Relaxed point defects in Ba2Sr4Al3Sb3O18 (I4/mmm)

Each is one defect in a periodic cell, named by the atoms that it adds and removes. Nearby atoms may have rearranged, and its site needn't be the most stable one. Unless it was free, the lattice is the bulk crystal's, which may come from another functional.

One O vacancy (Al12Ba8O71Sb12Sr16, charge +2), loosely relaxed in r2SCAN:
119
Lattice="0 11.0809 0 11.0809 0 0 2.7702 2.7702 -11.7724" pbc="T T T"
O 9.669 4.145 -11.767
Sb 11.081 5.541 -11.766
O 9.671 6.94 -11.763
O 12.494 6.938 -11.765
O 4.142 9.67 -11.767
O 6.937 9.666 -11.764
Sb 5.541 11.08 -11.766
Sb 11.081 11.081 -11.763
O 6.941 12.489 -11.765
O 9.678 9.681 -11.747
O 12.482 9.679 -11.747
O 9.681 12.485 -11.745
O 12.484 12.481 -11.744
Sb 5.541 5.539 -11.623
O 2.844 2.843 -9.912
O 8.25 2.834 -9.888
Sr 11.073 2.767 -9.856
O 8.25 8.249 -9.882
O 2.834 8.251 -9.888
Sr 2.768 11.073 -9.856
Sr 5.55 2.708 -9.813
Sr 2.71 5.549 -9.813
Sr 8.373 5.544 -9.799
O 11.082 5.54 -9.806
Sr 11.077 8.316 -9.843
Sr 5.545 8.37 -9.799
O 5.541 11.08 -9.806
Sr 8.316 11.077 -9.842
O 11.079 11.078 -9.808
O 5.538 5.534 -9.741
O 9.711 9.71 -7.954
O 12.457 9.71 -7.961
O 4.175 12.452 -7.95
O 9.711 12.457 -7.962
O 12.46 12.459 -7.976
Sb 2.778 2.777 -7.941
Sb 8.305 2.777 -7.902
O 4.176 4.175 -7.909
O 6.901 4.177 -7.905
O 9.717 4.177 -7.938
O 12.454 4.175 -7.949
Al 5.539 5.537 -7.851
Al 11.084 5.539 -7.915
O 4.178 6.899 -7.907
O 6.899 6.898 -7.901
O 9.718 6.9 -7.933
O 12.451 6.901 -7.939
Sb 2.778 8.304 -7.903
Sb 8.304 8.304 -7.894
O 4.178 9.716 -7.939
O 6.901 9.717 -7.933
Al 5.54 11.083 -7.915
Al 11.083 11.082 -7.943
O 6.901 12.45 -7.939
O 2.765 2.764 -5.919
Ba 5.564 2.766 -5.894
O 8.314 2.767 -5.879
Ba 11.056 2.769 -5.913
O 5.516 5.514 -5.856
Ba 8.317 5.546 -5.866
O 11.108 5.514 -5.87
Ba 2.767 5.563 -5.892
O 2.767 8.313 -5.88
Ba 5.546 8.315 -5.867
O 8.314 8.313 -5.882
Ba 11.075 8.312 -5.884
Ba 2.77 11.055 -5.913
O 5.515 11.108 -5.871
Ba 8.313 11.074 -5.885
O 11.108 11.107 -5.887
Al 2.769 2.768 -4.108
Al 8.312 2.769 -3.868
Sb 11.088 5.534 -3.857
Al 2.77 8.311 -3.868
Al 8.313 8.312 -3.86
Sb 5.535 11.087 -3.857
Sb 11.086 11.086 -3.865
O 6.938 1.409 -3.833
O 9.686 1.41 -3.839
O 6.936 4.129 -3.831
O 9.687 4.128 -3.835
Sb 5.535 5.535 -3.848
O 1.41 6.937 -3.833
O 4.13 6.936 -3.83
O 6.943 6.942 -3.837
O 9.682 6.942 -3.84
O 1.41 9.685 -3.839
O 4.129 9.686 -3.835
O 6.943 9.68 -3.841
O 9.681 9.68 -3.849
O 1.449 1.447 -3.734
O 4.089 1.45 -3.726
O 1.45 4.088 -3.727
O 4.09 4.088 -3.724
O 8.311 2.772 -1.963
O 2.773 8.309 -1.963
O 8.313 8.313 -1.956
Sr 5.644 2.769 -1.924
Sr 10.979 2.77 -1.93
Sr 2.769 5.64 -1.925
O 5.565 5.565 -1.89
Sr 8.313 5.56 -1.934
O 11.056 5.564 -1.895
Sr 5.561 8.313 -1.934
Sr 11.062 8.311 -1.939
Sr 2.77 10.978 -1.93
O 5.565 11.055 -1.896
Sr 8.312 11.062 -1.939
O 11.053 11.052 -1.902
O 1.418 1.418 -0.192
O 4.125 1.411 -0.17
O 1.416 4.126 -0.17
O 4.129 4.122 -0.17
O 9.721 1.373 0
Al 5.564 5.563 -0.007
Al 11.059 5.563 -0.012
O 1.376 9.722 0.001
Al 5.562 11.06 -0.012
Al 11.06 11.059 -0.023

One O vacancy (Al12Ba8O71Sb12Sr16), loosely relaxed in r2SCAN:
119
Lattice="0 11.0809 0 11.0809 0 0 2.7702 2.7702 -11.7724" pbc="T T T"
Al 8.307 2.775 -11.766
O 12.486 4.141 -11.753
O 4.143 6.941 -11.751
Al 2.775 8.307 -11.766
O 4.141 12.484 -11.75
O 12.487 12.487 -11.77
Al 2.775 2.775 -11.733
O 4.142 4.14 -11.709
O 6.942 4.143 -11.749
Sb 5.544 5.543 -11.712
O 8.322 2.76 -9.881
O 2.762 8.32 -9.881
O 8.318 8.319 -9.871
Sr 11.083 8.312 -9.858
Sr 8.313 11.082 -9.858
O 2.763 2.763 -9.812
Sr 5.51 2.764 -9.801
Sr 11.111 2.769 -9.819
Sr 2.764 5.509 -9.802
Sr 8.319 5.54 -9.839
O 5.597 5.597 -9.784
O 11.031 5.592 -9.828
Sr 5.54 8.318 -9.839
O 5.597 11.028 -9.829
O 11.027 11.03 -9.845
Sr 2.769 11.111 -9.819
O 4.241 4.241 -7.987
O 12.378 4.244 -7.997
O 4.245 12.376 -7.999
O 12.375 12.374 -8.004
Sb 8.315 2.767 -7.912
O 6.927 4.177 -7.929
O 9.701 4.181 -7.936
Al 5.552 5.552 -7.917
Al 11.07 5.552 -7.939
O 4.178 6.926 -7.929
O 6.915 6.914 -7.909
O 9.714 6.911 -7.921
O 12.44 6.923 -7.936
Sb 2.768 8.315 -7.913
Sb 8.315 8.314 -7.893
O 4.181 9.701 -7.938
O 6.912 9.713 -7.919
O 9.715 9.714 -7.923
O 12.437 9.702 -7.94
Al 5.554 11.069 -7.94
Al 11.069 11.068 -7.947
O 6.924 12.439 -7.937
O 9.703 12.438 -7.939
Sb 2.768 2.766 -7.807
Ba 5.536 2.766 -5.927
O 8.315 2.767 -5.878
Ba 11.085 2.769 -5.928
Ba 2.768 5.536 -5.925
O 5.543 5.542 -5.881
Ba 8.317 5.541 -5.88
O 11.082 5.541 -5.879
O 2.767 8.315 -5.878
Ba 5.54 8.316 -5.88
O 8.315 8.315 -5.865
Ba 11.08 8.313 -5.881
Ba 2.771 11.086 -5.929
O 5.543 11.081 -5.879
Ba 8.314 11.081 -5.882
O 11.081 11.08 -5.876
O 1.441 1.44 -3.901
O 4.098 1.442 -3.901
Al 8.313 2.768 -3.859
O 1.441 4.098 -3.899
O 4.098 4.098 -3.9
Sb 5.531 5.53 -3.883
Sb 11.092 5.529 -3.878
Al 2.768 8.313 -3.859
Al 8.314 8.313 -3.851
Sb 5.529 11.092 -3.879
Sb 11.092 11.092 -3.873
O 6.937 1.412 -3.838
O 9.687 1.412 -3.834
O 6.937 4.126 -3.842
O 9.688 4.127 -3.837
O 1.412 6.936 -3.838
O 4.127 6.937 -3.839
O 6.94 6.94 -3.822
O 9.684 6.938 -3.818
O 1.412 9.687 -3.835
O 4.127 9.687 -3.836
O 6.939 9.684 -3.818
O 9.685 9.684 -3.816
Al 2.768 2.768 -3.638
O 8.32 2.761 -1.968
O 2.76 8.321 -1.968
O 8.323 8.32 -1.975
O 2.756 2.754 -1.884
Sr 5.575 2.771 -1.899
Sr 11.047 2.771 -1.885
O 5.496 5.492 -1.926
Sr 8.311 5.542 -1.935
O 11.128 5.494 -1.914
Sr 2.77 5.574 -1.899
Sr 5.543 8.311 -1.935
Sr 11.078 8.31 -1.923
Sr 2.771 11.047 -1.885
O 5.493 11.13 -1.914
Sr 8.31 11.078 -1.923
O 11.129 11.127 -1.901
O 6.9 6.899 -0.058
O 6.907 1.372 -0.019
Sb 8.307 2.775 -0.002
O 4.174 4.174 -0.001
O 6.902 4.176 -0.036
O 9.712 4.173 -0.018
Al 5.536 5.536 -0.009
O 1.372 6.906 -0.019
O 4.177 6.902 -0.04
O 9.714 6.904 -0.038
Sb 2.775 8.306 -0.002
Sb 8.307 8.307 -0.021
O 4.173 9.712 -0.019
O 6.903 9.714 -0.041

One O vacancy (Al12Ba8O71Sb12Sr16, charge +1, atomic moments summing to 0.7 μB), loosely relaxed in r2SCAN:
119
Lattice="0 11.0809 0 11.0809 0 0 2.7702 2.7702 -11.7724" pbc="T T T"
Sb 11.082 5.54 -11.762
O 9.687 6.945 -11.767
O 12.482 6.94 -11.767
O 6.942 9.679 -11.767
O 9.68 9.682 -11.758
O 12.481 9.678 -11.758
Sb 5.542 11.079 -11.763
Sb 11.082 11.079 -11.763
O 6.946 12.475 -11.768
O 9.684 12.484 -11.756
O 12.483 12.478 -11.756
O 2.791 2.788 -9.892
Sr 5.548 2.77 -9.859
O 8.302 2.783 -9.87
Sr 11.078 2.77 -9.852
Sr 2.771 5.544 -9.858
O 2.784 8.3 -9.87
O 8.303 8.3 -9.865
Sr 2.772 11.074 -9.852
O 5.535 5.536 -9.846
Sr 8.316 5.542 -9.847
O 11.083 5.537 -9.802
Sr 5.545 8.314 -9.845
Sr 11.078 8.312 -9.842
O 5.539 11.082 -9.802
Sr 8.314 11.076 -9.842
O 11.081 11.078 -9.802
Sb 2.776 2.774 -7.938
Sb 8.309 2.774 -7.903
O 4.178 4.176 -7.935
O 6.901 4.179 -7.935
O 9.719 4.174 -7.926
O 12.454 4.173 -7.933
Al 5.54 5.538 -7.935
Al 11.084 5.538 -7.923
O 4.18 6.898 -7.935
O 6.9 6.898 -7.932
O 9.72 6.901 -7.923
O 12.451 6.903 -7.929
Sb 2.776 8.308 -7.903
Sb 8.31 8.308 -7.897
O 4.176 9.717 -7.927
O 6.904 9.718 -7.924
O 9.718 9.716 -7.925
O 12.452 9.716 -7.931
Al 5.541 11.082 -7.923
Al 11.084 11.082 -7.929
O 6.904 12.449 -7.93
O 9.718 12.45 -7.934
O 4.175 12.451 -7.934
O 12.454 12.453 -7.942
O 2.771 2.771 -5.907
Ba 5.566 2.773 -5.902
O 8.31 2.77 -5.879
Ba 11.056 2.77 -5.903
O 5.519 5.517 -5.866
Ba 8.311 5.543 -5.877
O 11.108 5.517 -5.867
Ba 2.776 5.564 -5.901
O 2.772 8.308 -5.879
Ba 5.545 8.308 -5.879
O 8.308 8.308 -5.884
Ba 11.075 8.31 -5.879
Ba 2.774 11.056 -5.903
O 5.52 11.106 -5.867
Ba 8.313 11.076 -5.88
O 11.107 11.106 -5.871
Al 2.771 2.77 -4.078
Al 8.312 2.771 -3.857
Sb 5.537 5.535 -3.857
Sb 11.087 5.536 -3.856
Al 2.772 8.309 -3.858
Al 8.311 8.31 -3.859
O 9.678 9.677 -3.851
Sb 5.536 11.087 -3.856
Sb 11.086 11.084 -3.859
O 6.938 1.411 -3.832
O 9.685 1.412 -3.835
O 6.937 4.127 -3.832
O 9.686 4.128 -3.836
O 1.413 6.936 -3.833
O 4.13 6.936 -3.832
O 6.945 6.943 -3.842
O 9.679 6.943 -3.845
O 1.413 9.683 -3.835
O 4.129 9.685 -3.835
O 6.943 9.677 -3.846
O 1.445 1.444 -3.738
O 4.096 1.445 -3.736
O 1.445 4.094 -3.736
O 4.096 4.095 -3.734
O 8.312 2.773 -1.963
O 2.775 8.31 -1.963
O 8.313 8.313 -1.96
Sr 5.621 2.77 -1.908
Sr 11.003 2.77 -1.911
Sr 2.771 5.619 -1.909
O 5.566 5.564 -1.899
Sr 8.312 5.553 -1.926
O 11.054 5.564 -1.9
Sr 5.555 8.309 -1.925
Sr 11.068 8.309 -1.928
Sr 2.772 11.003 -1.911
O 11.05 11.048 -1.904
O 5.566 11.053 -1.899
Sr 8.311 11.067 -1.927
O 1.349 1.352 -0.061
O 4.191 1.345 -0.041
O 6.912 1.369 0.001
O 9.707 1.366 -0.004
Sb 2.773 2.769 -0.028
O 1.353 4.194 -0.042
O 4.197 4.19 -0.034
Al 5.554 5.552 0
Al 11.071 5.551 -0.003
O 1.367 6.914 0.001
O 1.372 9.709 -0.004
Al 5.553 11.069 -0.002
Al 11.07 11.069 -0.012

One O vacancy (Al12Ba8O71Sb12Sr16, charge +2), relaxed in HSE06:
119
Lattice="0 11.0809 0 11.0809 0 0 2.7702 2.7702 -11.7724" pbc="T T T"
O 9.676 4.147 -11.768
Sb 11.081 5.541 -11.767
O 9.678 6.936 -11.765
O 12.487 6.934 -11.768
O 4.145 9.677 -11.769
O 6.934 9.674 -11.766
O 12.476 9.684 -11.75
Sb 5.542 11.08 -11.767
Sb 11.081 11.081 -11.764
O 6.937 12.484 -11.768
O 9.684 9.686 -11.748
O 9.686 12.478 -11.749
O 12.478 12.476 -11.75
Sb 5.543 5.541 -11.615
O 2.838 2.837 -9.906
O 8.253 2.828 -9.879
Sr 11.071 2.767 -9.852
O 2.829 8.253 -9.88
O 8.253 8.252 -9.873
Sr 2.768 11.07 -9.852
Sr 5.55 2.704 -9.809
Sr 2.705 5.549 -9.81
Sr 8.376 5.543 -9.796
O 11.083 5.541 -9.811
Sr 11.077 8.314 -9.838
Sr 5.543 8.375 -9.796
O 5.542 11.082 -9.811
Sr 8.315 11.077 -9.838
O 11.081 11.08 -9.812
O 5.539 5.537 -9.738
O 12.458 9.702 -7.954
O 9.703 12.457 -7.955
O 12.463 12.462 -7.969
Sb 2.777 2.776 -7.943
Sb 8.303 2.776 -7.903
O 4.169 4.168 -7.902
O 6.903 4.169 -7.897
O 9.711 4.17 -7.932
O 12.455 4.166 -7.942
Al 11.082 5.538 -7.918
O 4.17 6.902 -7.899
O 6.903 6.902 -7.894
O 9.71 6.902 -7.927
O 12.453 6.903 -7.931
Sb 2.777 8.302 -7.903
Sb 8.303 8.302 -7.893
O 4.171 9.709 -7.932
O 6.903 9.709 -7.926
O 9.704 9.704 -7.949
Al 5.538 11.081 -7.918
Al 11.081 11.08 -7.946
O 4.167 12.453 -7.942
O 6.904 12.452 -7.931
Al 5.538 5.537 -7.849
O 2.764 2.763 -5.926
Ba 5.568 2.766 -5.89
O 8.314 2.765 -5.889
Ba 11.052 2.769 -5.91
Ba 8.317 5.546 -5.866
O 11.109 5.514 -5.86
Ba 2.767 5.567 -5.89
O 2.766 8.313 -5.889
Ba 5.546 8.317 -5.866
O 8.314 8.314 -5.89
Ba 11.074 8.313 -5.883
Ba 2.77 11.051 -5.91
O 5.515 11.108 -5.86
Ba 8.313 11.073 -5.883
O 11.108 11.107 -5.875
O 5.516 5.515 -5.848
Al 2.77 2.769 -4.121
Al 8.314 2.77 -3.865
Sb 5.534 5.533 -3.852
Sb 11.092 5.532 -3.859
Al 2.771 8.312 -3.865
Al 8.314 8.313 -3.856
O 9.688 9.687 -3.853
Sb 5.533 11.09 -3.859
Sb 11.091 11.09 -3.867
O 6.935 1.406 -3.838
O 9.694 1.408 -3.844
O 6.935 4.137 -3.836
O 9.693 4.135 -3.84
O 1.408 6.934 -3.838
O 4.138 6.935 -3.836
O 6.939 6.938 -3.842
O 9.69 6.94 -3.845
O 1.408 9.693 -3.844
O 4.135 9.692 -3.839
O 6.941 9.689 -3.846
O 1.446 1.444 -3.738
O 4.096 1.447 -3.732
O 1.448 4.094 -3.732
O 4.096 4.095 -3.732
O 8.31 2.77 -1.958
O 2.771 8.309 -1.958
O 8.312 8.312 -1.95
Sr 5.648 2.77 -1.929
Sr 10.976 2.771 -1.934
Sr 2.771 5.647 -1.929
O 5.562 5.561 -1.899
Sr 8.314 5.56 -1.938
O 11.059 5.56 -1.904
Sr 5.561 8.313 -1.938
Sr 11.063 8.312 -1.944
Sr 2.772 10.975 -1.934
O 5.562 11.059 -1.904
Sr 8.312 11.063 -1.944
O 11.056 11.055 -1.91
O 1.426 1.426 -0.195
O 4.121 1.419 -0.172
O 1.425 4.122 -0.172
O 4.122 4.117 -0.172
O 9.715 1.377 -0.002
Al 5.567 5.566 -0.007
Al 11.057 5.565 -0.012
O 1.379 9.716 -0.002
Al 5.565 11.057 -0.012
Al 11.057 11.056 -0.024

One O vacancy (Al12Ba8O71Sb12Sr16, charge +1, atomic moments summing to 0.7 μB), relaxed in HSE06:
119
Lattice="0 11.0809 0 11.0809 0 0 2.7702 2.7702 -11.7724" pbc="T T T"
Sb 11.082 5.54 -11.763
O 9.692 6.94 -11.77
O 12.478 6.935 -11.77
O 6.937 9.685 -11.77
O 9.684 9.686 -11.763
O 12.477 9.683 -11.763
Sb 5.542 11.08 -11.763
Sb 11.082 11.08 -11.768
O 6.94 12.472 -11.771
O 9.688 12.479 -11.762
O 12.479 12.474 -11.763
O 2.788 2.786 -9.884
Sr 5.548 2.761 -9.854
O 8.305 2.782 -9.863
Sr 11.075 2.769 -9.851
Sr 2.764 5.546 -9.854
O 2.783 8.304 -9.863
O 8.306 8.304 -9.856
Sr 2.771 11.073 -9.851
O 5.538 5.537 -9.838
Sr 8.322 5.543 -9.842
O 11.084 5.539 -9.808
Sr 5.544 8.319 -9.843
Sr 11.079 8.311 -9.84
O 5.54 11.082 -9.809
Sr 8.313 11.077 -9.84
O 11.083 11.08 -9.811
Sb 2.773 2.771 -7.934
Sb 8.309 2.771 -7.902
O 4.171 4.169 -7.931
O 6.902 4.171 -7.93
O 9.713 4.168 -7.922
O 12.455 4.164 -7.928
Al 5.539 5.537 -7.932
Al 11.083 5.538 -7.929
O 4.172 6.9 -7.93
O 6.903 6.902 -7.927
O 9.712 6.903 -7.919
O 12.453 6.905 -7.924
Sb 2.773 8.307 -7.902
Sb 8.309 8.307 -7.894
O 4.17 9.711 -7.922
O 6.905 9.71 -7.919
O 9.713 9.711 -7.92
O 12.452 9.709 -7.927
Al 5.54 11.081 -7.929
Al 11.082 11.08 -7.936
O 4.166 12.452 -7.928
O 6.907 12.451 -7.924
O 9.711 12.45 -7.928
O 12.457 12.455 -7.935
O 2.772 2.77 -5.913
Ba 5.568 2.772 -5.899
O 8.309 2.77 -5.89
Ba 11.053 2.77 -5.902
O 5.518 5.516 -5.853
Ba 8.311 5.543 -5.879
O 11.109 5.516 -5.857
Ba 2.775 5.566 -5.899
O 2.772 8.307 -5.889
Ba 5.544 8.309 -5.88
O 8.308 8.307 -5.892
Ba 11.077 8.311 -5.881
Ba 2.773 11.052 -5.901
O 5.518 11.106 -5.857
Ba 8.313 11.075 -5.881
O 11.109 11.107 -5.86
Al 2.773 2.77 -4.09
Al 8.313 2.771 -3.855
Sb 5.536 5.534 -3.858
Sb 11.09 5.534 -3.86
Al 2.773 8.311 -3.855
Al 8.313 8.311 -3.854
O 6.941 9.686 -3.85
O 9.686 9.684 -3.854
Sb 5.536 11.089 -3.86
Sb 11.09 11.088 -3.862
O 6.935 1.408 -3.837
O 9.693 1.41 -3.839
O 6.936 4.135 -3.835
O 9.692 4.134 -3.839
O 1.411 6.932 -3.837
O 4.138 6.935 -3.835
O 6.941 6.939 -3.846
O 9.688 6.94 -3.85
O 1.411 9.691 -3.839
O 4.136 9.69 -3.839
O 1.444 1.441 -3.736
O 4.102 1.443 -3.736
O 1.444 4.099 -3.736
O 4.101 4.099 -3.734
O 8.31 2.772 -1.958
O 2.773 8.308 -1.958
O 8.311 8.311 -1.955
Sr 5.627 2.771 -1.913
Sr 10.998 2.771 -1.915
Sr 2.772 5.625 -1.913
O 5.558 5.557 -1.907
Sr 8.314 5.556 -1.929
O 11.061 5.557 -1.909
Sr 5.557 8.312 -1.929
Sr 11.067 8.31 -1.932
Sr 2.773 10.996 -1.915
O 5.559 11.06 -1.908
Sr 8.312 11.066 -1.931
O 11.058 11.056 -1.912
O 1.357 1.359 -0.056
O 4.185 1.353 -0.039
O 6.917 1.375 -0.002
O 9.703 1.372 -0.006
Sb 2.773 2.771 -0.006
O 1.359 4.188 -0.04
O 4.19 4.184 -0.032
Al 5.553 5.551 0.001
Al 11.072 5.551 -0.003
O 1.373 6.919 -0.002
O 1.378 9.705 -0.006
Al 5.552 11.07 -0.003
Al 11.072 11.07 -0.011

One O vacancy (Al12Ba8O71Sb12Sr16), relaxed in HSE06:
119
Lattice="0 11.0809 0 11.0809 0 0 2.7702 2.7702 -11.7724" pbc="T T T"
O 4.081 4.081 -11.761
O 7.002 4.08 -11.754
Sb 11.081 5.541 -11.761
O 4.079 7.002 -11.754
O 7.003 7.003 -11.75
Al 8.318 8.318 -11.766
Al 13.845 8.318 -11.767
O 9.687 9.686 -11.769
Sb 5.541 11.081 -11.76
Sb 11.081 11.081 -11.769
O 9.686 12.476 -11.771
Al 8.318 13.845 -11.768
O 2.739 2.738 -9.865
O 8.344 2.74 -9.851
Sr 5.545 2.813 -9.907
Sr 2.814 5.545 -9.907
O 5.539 5.539 -9.926
Sr 8.268 5.543 -9.898
O 2.736 8.346 -9.851
Sr 5.543 8.268 -9.898
Sr 11.075 2.773 -9.847
O 11.085 5.54 -9.806
O 8.346 8.344 -9.846
Sr 11.079 8.308 -9.838
Sr 2.773 11.075 -9.847
O 5.539 11.086 -9.806
Sr 8.307 11.079 -9.838
O 11.085 11.085 -9.808
O 4.17 4.171 -7.96
O 6.9 4.172 -7.958
Al 5.539 5.538 -8.022
O 4.172 6.9 -7.96
O 6.901 6.901 -7.956
Sb 2.768 2.768 -7.926
Sb 8.311 2.768 -7.904
O 9.713 4.167 -7.915
O 12.452 4.162 -7.915
Al 11.081 5.539 -7.938
O 9.712 6.907 -7.912
O 12.45 6.908 -7.914
Sb 2.768 8.311 -7.904
Sb 8.311 8.311 -7.898
O 4.166 9.713 -7.915
O 6.906 9.712 -7.913
O 9.716 9.717 -7.9
O 12.445 9.715 -7.901
Al 5.539 11.081 -7.938
Al 11.081 11.081 -7.925
O 9.715 12.446 -7.903
O 12.45 12.45 -7.903
O 4.162 12.452 -7.914
O 6.908 12.45 -7.914
O 2.778 2.779 -5.901
Ba 5.565 2.777 -5.906
O 8.303 2.778 -5.891
Ba 11.056 2.772 -5.893
Ba 8.304 5.543 -5.892
O 11.104 5.518 -5.856
Ba 2.777 5.565 -5.906
O 2.778 8.303 -5.891
Ba 5.543 8.304 -5.892
O 8.302 8.303 -5.897
Ba 11.077 8.31 -5.88
Ba 2.772 11.056 -5.893
O 5.519 11.104 -5.856
Ba 8.31 11.077 -5.881
O 5.516 5.517 -5.849
O 11.104 11.105 -5.849
Al 2.774 2.774 -4.057
Sb 5.536 5.536 -3.861
Sb 11.087 5.537 -3.862
O 6.942 6.942 -3.854
O 9.683 6.942 -3.857
Al 8.309 8.31 -3.853
O 6.942 9.684 -3.858
O 9.682 9.682 -3.856
Sb 5.537 11.087 -3.862
Sb 11.087 11.087 -3.858
O 6.934 1.409 -3.84
O 9.69 1.411 -3.838
Al 8.31 2.774 -3.847
O 6.937 4.135 -3.835
O 9.688 4.136 -3.839
O 1.409 6.935 -3.84
O 4.135 6.937 -3.835
Al 2.774 8.309 -3.847
O 1.411 9.69 -3.838
O 4.136 9.688 -3.84
O 1.439 1.439 -3.742
O 4.107 1.438 -3.745
O 1.438 4.106 -3.743
O 4.104 4.104 -3.736
O 8.309 2.77 -1.958
O 2.771 8.308 -1.958
O 8.308 8.309 -1.959
Sr 5.602 2.771 -1.896
Sr 11.02 2.772 -1.897
Sr 2.771 5.602 -1.897
O 5.565 5.566 -1.913
Sr 8.311 5.552 -1.926
O 11.055 5.565 -1.915
Sr 5.551 8.311 -1.926
Sr 11.07 8.31 -1.926
Sr 2.773 11.02 -1.896
O 5.565 11.056 -1.915
Sr 8.311 11.071 -1.926
O 11.053 11.054 -1.914
Sb 2.772 2.772 -0.183
O 6.929 1.369 -0.002
O 9.693 1.371 -0.006
O 6.929 4.171 -0.001
O 9.693 4.171 -0.003
O 1.37 6.929 -0.002
O 4.172 6.929 0.001
O 9.706 6.917 0
O 1.37 9.692 -0.007
O 4.171 9.693 -0.003
O 9.704 9.705 -0.003
Al 11.075 11.075 0
